Relaxed point defects in Hf7TiO16 (P-1)

Each is one defect in a periodic cell, named by the atoms that it adds and removes. Nearby atoms may have rearranged, and its site needn't be the most stable one. Unless it was free, the lattice is the bulk crystal's, which may come from another functional.

Fe in place of one Hf atom (FeHf27O64Ti4, charge -3, atomic moments summing to 4.8 μB), loosely relaxed in r2SCAN:
96
Lattice="5.0514 -3.9134 -7.8987 -6.2215 -8.1871 0.0004 -5.5489 4.2761 -7.8934" pbc="T T T"
O -2.326 -2.593 -14.962
O -5.454 -6.659 -14.899
O -5.429 -3.925 -13.932
O -2.29 0.099 -13.944
Hf -6.494 -7.732 -13.552
Hf -3.341 -3.671 -13.587
O -4.546 -8.392 -12.951
O -1.417 -4.32 -12.975
Hf -6.325 -4.616 -12.106
Hf -3.154 -0.531 -12.135
O -4.096 -5.025 -11.962
O -0.991 -0.932 -11.919
O -2.867 -2.633 -11.757
O -5.997 -6.709 -11.734
Hf -3.78 -7.095 -11.581
Hf -0.694 -3.043 -11.566
O -2.676 -8.8 -10.972
O -4.85 -0.616 -10.999
O -7.994 -4.8 -10.905
O 0.426 -4.721 -10.925
O -5.541 -3.354 -10.732
O -2.44 0.78 -10.718
Hf -3.589 -4.015 -10.143
Hf -0.52 0.103 -10.111
O -2.635 -6.027 -9.997
O 0.453 -1.946 -9.981
O -4.756 2.158 -10.012
O -7.933 -1.86 -9.932
O -4.659 -7.832 -9.757
Ti -8.931 -5.744 -9.664
O -1.549 -3.71 -9.739
Hf -3.7 -9.893 -9.581
Ti -0.513 -5.813 -9.618
Hf -5.902 -1.677 -9.583
O -1.767 -10.529 -9.007
O -7.121 -6.423 -8.997
O 1.333 -6.412 -9.017
O -3.952 -2.346 -9.004
O -4.643 -5.077 -8.788
O -1.525 -0.975 -8.739
Hf -3.474 -6.767 -8.187
Hf -8.815 -2.705 -8.219
Hf -0.394 -2.719 -8.168
Hf -5.654 1.421 -8.195
O -1.327 -7.172 -7.994
O -6.621 -3.066 -8.009
O 1.797 -3.06 -7.992
O -3.511 1.005 -7.992
O -3.227 -8.846 -7.786
O -8.52 -4.784 -7.815
O -0.103 -4.773 -7.806
O -5.41 -0.663 -7.793
Hf -1.059 -9.246 -7.607
Hf -6.332 -5.112 -7.625
Hf 2.103 -5.118 -7.636
Hf -3.249 -1.064 -7.596
O -5.199 -6.849 -7.053
O -2.077 -2.746 -6.993
O -2.764 -5.468 -6.796
O -8.034 -1.423 -6.787
O 0.383 -1.393 -6.797
O -4.945 2.698 -6.781
Hf -0.848 -6.152 -6.191
Ti -6.204 -2.04 -6.173
Hf -3.02 2.044 -6.213
O -5.194 -4.099 -6.066
Ti 2.189 -1.923 -6.127
O -2.063 0.015 -6.02
O -1.955 -10.006 -5.807
O -7.178 -5.871 -5.817
O 1.237 -5.896 -5.816
O -4.098 -1.796 -5.782
Hf -6.199 -7.895 -5.651
Hf -3.155 -3.825 -5.628
O -4.292 -8.642 -5.099
O -1.184 -4.471 -5.051
O 1.29 -3.096 -4.887
O -1.857 -7.24 -4.831
O -7.141 -3.106 -4.848
O -4.049 0.978 -4.804
Hf -6.012 -4.811 -4.213
Hf -2.929 -0.73 -4.2
O -0.709 -1.122 -4.071
O -3.888 -5.116 -4.046
O -5.804 -6.894 -3.85
O -2.614 -2.782 -3.824
Fe -3.51 -7.287 -3.701
Hf -0.416 -3.18 -3.694
O -5.331 -3.506 -2.774
O -2.174 0.553 -2.834
Hf -0.157 -0.074 -2.27
Hf -3.373 -4.196 -2.234
O -1.257 -3.883 -1.879
O -4.389 -8.019 -1.803
O -1.238 -1.154 -0.897
O -4.401 -5.236 -0.836

Cr in place of one Hf atom (CrHf27O64Ti4, charge +2), loosely relaxed in r2SCAN:
96
Lattice="5.0514 -3.9134 -7.8987 -6.2215 -8.1871 0.0004 -5.5489 4.2761 -7.8934" pbc="T T T"
O -2.355 -2.565 -14.977
O -5.462 -6.648 -14.929
O -5.454 -3.912 -13.895
O -2.25 0.094 -13.823
Hf -3.362 -3.642 -13.606
Hf -6.436 -7.759 -13.54
O -4.505 -8.378 -12.988
O -1.414 -4.34 -13.007
Hf -6.275 -4.679 -12.085
Hf -3.156 -0.556 -12.079
O -4.098 -5.041 -11.964
O -2.882 -2.639 -11.796
O -0.936 -0.973 -11.834
O -5.986 -6.742 -11.7
Hf -3.793 -7.114 -11.567
Hf -0.712 -3.059 -11.534
O -2.671 -8.818 -11.007
O -8.048 -4.79 -10.958
O 0.385 -4.775 -10.985
O -4.895 -0.62 -11.02
O -5.576 -3.373 -10.733
O -2.446 0.75 -10.676
Hf -3.611 -4.019 -10.151
Hf -0.487 0.074 -10.082
O -2.617 -6.071 -10.011
O -7.976 -1.936 -10.007
O -4.75 2.167 -10.001
O -4.648 -7.906 -9.766
O -1.584 -3.786 -9.768
Ti -8.94 -5.824 -9.652
Ti -0.562 -5.812 -9.74
O 0.389 -2.064 -9.701
Hf -5.92 -1.695 -9.6
Hf -3.666 -9.886 -9.514
O -1.671 -10.446 -9.097
O -7.141 -6.449 -9.004
O 1.206 -6.264 -8.975
O -3.988 -2.341 -9.029
O -4.646 -5.098 -8.795
O -1.597 -1.073 -8.781
Hf -3.454 -6.75 -8.186
Hf -8.812 -2.715 -8.189
Hf -5.657 1.412 -8.189
Cr -0.615 -2.567 -8.076
O -1.225 -6.995 -7.996
O -6.63 -3.054 -7.967
O -3.518 1.002 -8.01
O -8.534 -4.797 -7.853
O 0.007 -4.133 -7.878
O -3.104 -8.761 -7.79
O 2.265 -2.967 -7.811
O -5.443 -0.664 -7.794
Hf -1.002 -9.193 -7.635
Hf -6.334 -5.131 -7.64
Hf 2.186 -5.043 -7.61
Hf -3.346 -1.031 -7.629
O -2.072 -2.783 -7.165
O -5.233 -6.929 -7.115
O 0.245 -1.615 -7.001
O -2.777 -5.464 -6.757
O -8.019 -1.426 -6.772
O -4.948 2.668 -6.755
Ti -6.249 -2.028 -6.151
Hf -3.029 2.032 -6.211
Hf -0.872 -6.152 -6.118
O -5.204 -4.149 -6.053
Ti 2.423 -2.124 -6.11
O -2.068 -0.055 -6.069
O 1.185 -5.829 -5.886
O -1.911 -10.018 -5.793
O -7.173 -5.919 -5.813
O -4.099 -1.855 -5.848
Hf -6.22 -7.919 -5.693
Hf -3.193 -3.839 -5.602
O -4.313 -8.653 -5.194
O -1.194 -4.396 -5.113
O -7.124 -3.078 -4.868
O 1.324 -3.07 -4.886
O -1.876 -7.229 -4.791
O -4.028 0.979 -4.762
Hf -6.057 -4.825 -4.237
Hf -2.921 -0.715 -4.205
O -0.712 -1.103 -4.089
O -3.869 -5.152 -4.013
O -5.702 -6.923 -3.927
O -2.639 -2.774 -3.827
Hf -3.576 -7.316 -3.685
Hf -0.403 -3.165 -3.704
O -5.319 -3.446 -2.828
O -2.193 0.531 -2.783
Hf -3.357 -4.099 -2.191
Hf -0.213 -0.075 -2.245
O -4.396 -7.972 -1.873
O -1.292 -3.884 -1.88
O -1.209 -1.152 -0.873
O -4.33 -5.166 -0.812

Cr in place of one Hf atom (CrHf27O64Ti4, charge -2, atomic moments summing to 3.6 μB), loosely relaxed in r2SCAN:
96
Lattice="5.0514 -3.9134 -7.8987 -6.2215 -8.1871 0.0004 -5.5489 4.2761 -7.8934" pbc="T T T"
O -5.451 -6.659 -14.908
O -2.357 -2.599 -14.949
O -5.449 -3.936 -13.885
O -2.311 0.167 -13.942
Hf -6.482 -7.679 -13.514
Hf -3.398 -3.682 -13.538
O -4.528 -8.359 -12.964
O -1.364 -4.324 -13.028
Cr -6.546 -4.61 -12.151
Hf -3.151 -0.513 -12.127
O -3.821 -5.049 -11.975
O -0.97 -0.899 -11.928
O -2.829 -2.609 -11.775
O -5.944 -6.64 -11.734
Hf -3.783 -7.057 -11.59
Hf -0.694 -3.014 -11.569
O -2.662 -8.797 -10.999
O -4.854 -0.621 -10.999
O -8.041 -4.731 -10.913
O 0.404 -4.749 -10.938
O -5.54 -3.429 -10.791
O -2.436 0.779 -10.713
Hf -3.613 -4.049 -10.177
Hf -0.491 0.137 -10.125
O -7.968 -1.957 -9.981
O 0.462 -1.948 -9.995
O -4.801 2.156 -9.988
O -2.566 -6.058 -9.947
O -4.632 -7.829 -9.765
O -1.533 -3.739 -9.765
Hf -3.688 -9.869 -9.583
Ti -8.927 -5.796 -9.64
Ti -0.529 -5.786 -9.63
Hf -5.879 -1.76 -9.648
O -3.953 -2.351 -9.052
O -1.764 -10.524 -9.007
O -7.109 -6.411 -8.998
O 1.296 -6.401 -9.018
O -4.611 -5.092 -8.768
O -1.519 -0.969 -8.761
Hf -3.459 -6.783 -8.166
Hf -8.808 -2.709 -8.168
Hf -0.394 -2.705 -8.18
Hf -5.674 1.402 -8.169
O -1.295 -7.175 -7.977
O -6.603 -3.057 -7.977
O 1.796 -3.06 -7.989
O -3.52 1.01 -7.985
O -3.211 -8.847 -7.786
O -8.521 -4.77 -7.809
O -0.118 -4.782 -7.817
O -5.41 -0.687 -7.819
Hf -1.052 -9.238 -7.566
Hf -6.318 -5.123 -7.624
Hf 2.089 -5.126 -7.611
Hf -3.256 -1.061 -7.638
O -5.204 -6.865 -7.053
O -2.102 -2.76 -7.031
O -8.005 -1.416 -6.788
O 0.37 -1.418 -6.793
O -4.964 2.704 -6.762
O -2.761 -5.514 -6.749
Hf -0.824 -6.175 -6.173
Ti -6.195 -1.997 -6.165
Ti 2.224 -2.033 -6.161
Hf -3.033 2.062 -6.214
O -5.161 -4.124 -6.053
O -2.08 -0.002 -6.032
O -1.957 -9.977 -5.768
O -7.176 -5.878 -5.807
O 1.23 -5.887 -5.803
O -4.125 -1.801 -5.817
Hf -6.211 -7.941 -5.685
Hf -3.126 -3.824 -5.657
O -4.291 -8.601 -5.08
O -1.186 -4.477 -5.049
O -7.098 -3.083 -4.891
O 1.273 -3.098 -4.865
O -1.882 -7.223 -4.782
O -4.041 0.983 -4.791
Hf -6.025 -4.801 -4.23
Hf -2.932 -0.73 -4.217
O -0.737 -1.117 -4.06
O -3.867 -5.193 -4.019
O -5.737 -6.904 -3.861
O -2.64 -2.794 -3.842
Hf -3.583 -7.306 -3.659
Hf -0.418 -3.184 -3.682
O -5.306 -3.48 -2.809
O -2.181 0.55 -2.833
Hf -3.373 -4.168 -2.209
Hf -0.232 -0.103 -2.229
O -1.294 -3.928 -1.883
O -4.423 -7.978 -1.834
O -1.279 -1.176 -0.882
O -4.375 -5.232 -0.826

Cr in place of one Hf atom (CrHf27O64Ti4, charge -1, atomic moments summing to 2.7 μB), loosely relaxed in r2SCAN:
96
Lattice="5.0514 -3.9134 -7.8987 -6.2215 -8.1871 0.0004 -5.5489 4.2761 -7.8934" pbc="T T T"
O -5.459 -6.648 -14.901
O -2.364 -2.589 -14.939
O -5.462 -3.935 -13.854
O -2.322 0.192 -13.93
Hf -6.481 -7.666 -13.506
Hf -3.402 -3.677 -13.528
O -4.531 -8.348 -12.96
O -1.366 -4.317 -13.023
Cr -6.54 -4.58 -12.146
Hf -3.156 -0.518 -12.122
O -3.814 -5.042 -11.964
O -0.982 -0.879 -11.913
O -2.832 -2.596 -11.773
O -5.948 -6.625 -11.728
Hf -3.786 -7.047 -11.587
Hf -0.699 -2.999 -11.563
O -2.663 -8.786 -10.995
O -4.855 -0.603 -11.002
O -8.036 -4.741 -10.912
O 0.394 -4.748 -10.931
O -5.558 -3.432 -10.804
O -2.444 0.816 -10.708
Hf -3.615 -4.044 -10.173
Hf -0.485 0.151 -10.117
O -7.975 -1.956 -9.981
O 0.462 -1.943 -9.986
O -4.784 2.17 -9.974
O -2.555 -6.044 -9.927
O -4.633 -7.819 -9.759
O -1.538 -3.726 -9.763
Hf -3.688 -9.858 -9.583
Ti -8.936 -5.78 -9.643
Ti -0.532 -5.777 -9.638
Hf -5.884 -1.75 -9.645
O -3.962 -2.341 -9.061
O -1.766 -10.513 -9.002
O -7.136 -6.395 -8.997
O 1.285 -6.394 -9.014
O -4.618 -5.089 -8.769
O -1.518 -0.954 -8.756
Hf -3.465 -6.776 -8.154
Hf -8.81 -2.694 -8.156
Hf -0.405 -2.7 -8.18
Hf -5.681 1.407 -8.153
O -1.298 -7.172 -7.965
O -6.609 -3.048 -7.972
O 1.798 -3.043 -7.955
O -3.516 1.027 -7.991
O -3.221 -8.848 -7.772
O -8.534 -4.766 -7.82
O -0.124 -4.776 -7.825
O -5.411 -0.675 -7.824
Hf -1.054 -9.227 -7.561
Hf -6.316 -5.108 -7.619
Hf 2.085 -5.124 -7.61
Hf -3.263 -1.054 -7.64
O -5.216 -6.864 -7.052
O -2.108 -2.749 -7.031
O -8.005 -1.405 -6.781
O 0.382 -1.416 -6.778
O -2.766 -5.506 -6.74
O -4.972 2.71 -6.75
Hf -0.83 -6.165 -6.17
Ti -6.198 -1.986 -6.15
Hf -3.041 2.069 -6.205
O -5.166 -4.122 -6.05
Ti 2.208 -2.028 -6.145
O -2.085 0.004 -6.028
O -1.987 -9.972 -5.763
O -7.183 -5.867 -5.804
O 1.225 -5.871 -5.799
O -4.136 -1.794 -5.818
Hf -6.225 -7.928 -5.68
Hf -3.135 -3.813 -5.656
O -4.296 -8.621 -5.079
O -1.182 -4.457 -5.054
O -7.095 -3.07 -4.886
O 1.281 -3.061 -4.865
O -1.895 -7.217 -4.777
O -4.045 0.99 -4.782
Hf -6.027 -4.793 -4.23
Hf -2.937 -0.721 -4.213
O -0.736 -1.112 -4.053
O -3.874 -5.184 -4.011
O -5.733 -6.904 -3.862
O -2.646 -2.785 -3.838
Hf -3.585 -7.284 -3.653
Hf -0.44 -3.179 -3.674
O -5.311 -3.464 -2.801
O -2.188 0.554 -2.824
Hf -3.379 -4.16 -2.203
Hf -0.24 -0.091 -2.221
O -1.296 -3.921 -1.882
O -4.415 -7.99 -1.839
O -1.281 -1.173 -0.88
O -4.38 -5.226 -0.82

Cr in place of one Hf atom (CrHf27O64Ti4, charge +1, atomic moments summing to 0.9 μB), loosely relaxed in r2SCAN:
96
Lattice="5.0514 -3.9134 -7.8987 -6.2215 -8.1871 0.0004 -5.5489 4.2761 -7.8934" pbc="T T T"
O -2.353 -2.56 -14.965
O -5.447 -6.645 -14.92
O -5.436 -3.9 -13.914
O -2.257 0.131 -13.849
Hf -3.351 -3.634 -13.596
Hf -6.436 -7.752 -13.544
O -4.506 -8.377 -12.974
O -1.407 -4.338 -12.994
Hf -6.267 -4.652 -12.1
Hf -3.153 -0.549 -12.096
O -4.092 -5.032 -11.963
O -0.942 -0.951 -11.866
O -2.861 -2.633 -11.78
O -5.983 -6.73 -11.704
Hf -3.78 -7.102 -11.566
Hf -0.687 -3.029 -11.522
O -2.668 -8.802 -10.988
O -8.036 -4.79 -10.965
O 0.401 -4.753 -10.954
O -4.879 -0.612 -11.017
O -5.566 -3.37 -10.73
O -2.439 0.75 -10.673
Hf -3.606 -4.017 -10.141
Hf -0.474 0.075 -10.097
O -2.606 -6.025 -9.99
O -7.966 -1.949 -10.01
O -4.748 2.172 -9.993
O -4.64 -7.876 -9.764
O -1.568 -3.744 -9.75
O 0.423 -2.038 -9.801
Ti -8.932 -5.821 -9.653
Ti -0.536 -5.683 -9.62
Hf -5.919 -1.683 -9.601
Hf -3.688 -9.892 -9.531
O -1.686 -10.463 -9.079
O -7.14 -6.456 -8.999
O 1.255 -6.316 -8.984
O -3.995 -2.332 -9.036
O -4.646 -5.091 -8.779
O -1.589 -1.097 -8.784
Hf -3.459 -6.764 -8.183
Hf -8.804 -2.712 -8.192
Hf -5.674 1.42 -8.189
Cr -0.644 -2.555 -8.108
O -1.256 -7.064 -8.007
O -6.628 -3.055 -7.965
O -3.519 0.995 -8.005
O -8.53 -4.799 -7.852
O -0.075 -4.465 -7.902
O -3.145 -8.797 -7.775
O 2.177 -2.978 -7.84
O -5.449 -0.663 -7.788
Hf -1.008 -9.195 -7.642
Hf -6.333 -5.13 -7.621
Hf 2.116 -5.04 -7.625
Hf -3.347 -1.053 -7.611
O -5.246 -6.944 -7.119
O -2.135 -2.818 -7.146
O 0.198 -1.654 -6.992
O -8.013 -1.417 -6.772
O -4.942 2.681 -6.765
O -2.795 -5.503 -6.745
Hf -0.842 -6.11 -6.188
Hf -3.022 2.033 -6.212
Ti 2.422 -2.121 -6.139
Ti -6.245 -2.01 -6.142
O -2.066 -0.055 -6.066
O -5.199 -4.15 -6.041
O -1.908 -10.01 -5.802
O -7.176 -5.917 -5.806
O 1.217 -5.837 -5.848
O -4.125 -1.838 -5.828
Hf -6.224 -7.908 -5.673
Hf -3.172 -3.839 -5.63
O -4.314 -8.654 -5.197
O -1.191 -4.415 -5.094
O -7.121 -3.07 -4.86
O 1.326 -3.063 -4.89
O -1.855 -7.216 -4.811
O -4.032 0.973 -4.781
Hf -6.029 -4.777 -4.191
Hf -2.921 -0.721 -4.204
O -0.706 -1.105 -4.087
O -3.859 -5.166 -4.015
O -5.697 -6.911 -3.918
O -2.631 -2.773 -3.843
Hf -3.559 -7.307 -3.703
Hf -0.406 -3.169 -3.708
O -5.303 -3.434 -2.799
O -2.177 0.541 -2.809
Hf -3.382 -4.098 -2.204
Hf -0.211 -0.08 -2.241
O -4.387 -7.973 -1.878
O -1.288 -3.888 -1.887
O -1.233 -1.148 -0.88
O -4.332 -5.195 -0.82

Cr in place of one Hf atom (CrHf55O128Ti8, atomic moments summing to 1.8 μB), relaxed in r2SCAN:
192
Lattice="10.6003 -8.1895 -0.0053 11.2729 4.2737 -7.8992 1.1701 12.1004 7.8983" pbc="T T T"
O 17.226 -1.424 -6.777
O 11.858 2.687 -6.762
Hf 13.787 2.043 -6.201
Ti 19.04 -2.029 -6.144
O 14.733 -0.001 -6.018
O 9.455 4.068 -6.025
O 21.089 -1.805 -5.812
O 15.857 2.308 -5.812
Hf 16.827 0.254 -5.688
Hf 11.5 4.374 -5.654
O 18.775 -0.434 -5.102
O 13.454 3.735 -5.077
O 18.122 -3.07 -4.866
O 15.918 5.113 -4.863
O 12.77 0.989 -4.757
O 21.195 0.986 -4.81
Hf 13.888 -0.725 -4.2
Hf 8.613 3.375 -4.213
Hf 17.002 3.37 -4.219
Hf 11.711 7.462 -4.217
O 16.097 -1.114 -4.063
O 13.91 7.065 -4.063
O 10.793 2.991 -3.989
O 19.185 3.005 -4.038
O 8.923 1.278 -3.854
O 17.335 1.276 -3.888
O 14.184 -2.793 -3.843
O 11.994 5.392 -3.827
Hf 16.389 -3.182 -3.689
Hf 19.498 0.898 -3.683
Hf 14.196 4.992 -3.683
Hf 11.08 0.896 -3.605
O 6.91 3.304 -3.101
O 15.311 3.293 -3.101
O 12.157 -0.842 -3.025
O 9.981 7.341 -3.043
O 11.516 -3.468 -2.8
O 6.216 0.545 -2.836
O 14.633 0.536 -2.812
O 9.326 4.699 -2.791
O 17.735 4.705 -2.805
O 12.452 8.729 -2.828
Hf 13.43 -4.155 -2.218
Hf 8.184 -0.092 -2.228
Hf 16.604 -0.09 -2.243
Hf 11.272 4.013 -2.192
Hf 19.685 4.023 -2.221
Hf 14.409 8.082 -2.241
O 9.194 -2.087 -2.088
O 3.804 1.955 -2.104
O 7.015 6.082 -2.095
O 15.413 6.071 -2.093
O 10.043 10.151 -2.095
O 15.532 -3.911 -1.881
O 18.659 0.195 -1.864
O 12.173 1.907 -1.947
O 13.341 4.246 -1.878
O 21.765 4.276 -1.88
O 10.22 0.222 -1.784
Ti 9.057 6.311 -1.756
O 16.461 8.371 -1.849
Ti 11.26 -1.814 -1.69
Hf 5.862 2.229 -1.698
Ti 17.472 6.294 -1.744
Hf 12.108 10.411 -1.687
Hf 14.274 2.201 -1.644
O 16.275 1.616 -1.172
O 13.06 -2.471 -1.111
O 7.795 1.589 -1.127
O 10.865 5.697 -1.121
O 19.29 5.7 -1.126
O 14.047 9.767 -1.132
O 7.136 -1.166 -0.883
O 15.573 -1.17 -0.893
O 13.365 7.013 -0.887
O 21.783 7.019 -0.89
O 12.451 -5.233 -0.832
O 10.227 2.956 -0.807
O 18.692 2.958 -0.834
O 16.486 11.133 -0.831
Hf 8.301 -2.854 -0.289
Hf 2.951 1.202 -0.289
Cr 11.133 1.359 -0.257
Hf 6.1 5.336 -0.285
Hf 14.532 5.326 -0.289
Hf 9.188 9.396 -0.274
Hf 17.597 9.388 -0.266
Hf 12.332 13.513 -0.285
O 10.473 -3.219 -0.107
O 5.152 0.864 -0.07
O 8.258 4.933 -0.103
O 16.703 4.947 -0.117
O 11.385 9.054 -0.065
O 19.814 9.055 -0.054
O 14.489 13.118 -0.103
O 13.871 0.881 -0.007
O 8.567 -4.925 0.098
O 3.232 -0.871 0.056
O 11.711 -0.759 0.054
O 6.336 3.254 0.11
O 14.796 3.277 0.105
O 9.463 7.317 0.061
O 17.887 7.321 0.07
O 12.583 11.438 0.108
Hf 10.715 -5.316 0.281
Hf 5.442 -1.206 0.275
Hf 13.862 -1.17 0.273
Hf 8.462 2.878 0.288
Hf 16.946 2.865 0.266
Hf 11.668 6.981 0.274
Hf 20.091 6.979 0.277
Hf 14.742 11.044 0.285
O 6.56 -2.951 0.833
O 9.663 1.128 0.786
O 4.371 5.245 0.84
O 12.767 5.2 0.795
O 10.597 13.424 0.839
O 1.257 1.169 0.881
O 7.494 9.356 0.885
O 15.897 9.352 0.887
O 12.073 2.353 0.959
O 8.997 -1.574 1.123
O 3.755 2.485 1.123
O 6.817 6.603 1.136
O 15.219 6.598 1.128
O 9.989 10.683 1.128
Hf 10.953 -2.192 1.672
Ti 14.055 1.786 1.704
Hf 8.75 5.957 1.691
Hf 17.162 5.959 1.688
Ti 5.543 1.883 1.751
Ti 11.796 10.087 1.762
O 6.574 -0.203 1.857
O 1.288 3.917 1.868
O 9.685 3.881 1.86
O 4.422 7.959 1.913
O 12.808 7.98 1.851
O 7.506 12.099 1.878
O 13.008 -1.961 2.092
O 7.649 2.085 2.075
O 16.041 2.08 2.071
O 10.818 6.2 2.075
O 19.23 6.22 2.095
O 13.844 10.295 2.092
Hf 8.616 0.079 2.244
Hf 11.776 4.13 2.164
Hf 3.367 4.175 2.21
Hf 6.465 8.278 2.249
Hf 14.851 8.282 2.241
Hf 9.598 12.358 2.227
O 13.675 3.442 2.729
O 10.58 -0.525 2.815
O 5.313 3.469 2.804
O 8.417 7.639 2.835
O 16.812 7.638 2.83
O 11.533 11.669 2.828
O 13.069 0.827 3.01
O 10.879 9.028 3.03
O 7.72 4.873 3.097
O 16.114 4.864 3.075
Hf 8.843 3.176 3.689
Hf 3.563 7.276 3.691
Hf 11.976 7.298 3.68
Hf 6.653 11.369 3.687
O 11.047 2.782 3.813
O 8.859 10.986 3.842
O 5.734 6.898 3.9
O 14.121 6.901 3.87
O 3.871 5.18 4.026
O 12.267 5.166 3.98
O 9.13 1.117 4.055
O 6.951 9.306 4.065
Hf 11.351 0.727 4.196
Hf 6.031 4.803 4.238
Hf 14.412 4.781 4.183
Hf 9.161 8.923 4.216
O 1.857 7.212 4.797
O 10.277 7.215 4.798
O 4.905 11.242 4.838
O 7.117 3.06 4.865
O 9.591 4.452 5.063
O 4.273 8.612 5.104
Hf 11.545 3.814 5.644
Hf 6.22 7.928 5.692
O 7.185 5.862 5.82
O 1.956 9.993 5.803
O 13.59 4.11 6.021
O 8.304 8.186 6.025
Ti 4.004 10.211 6.145
Hf 9.254 6.137 6.21
O 11.19 5.497 6.758
O 5.818 9.615 6.771
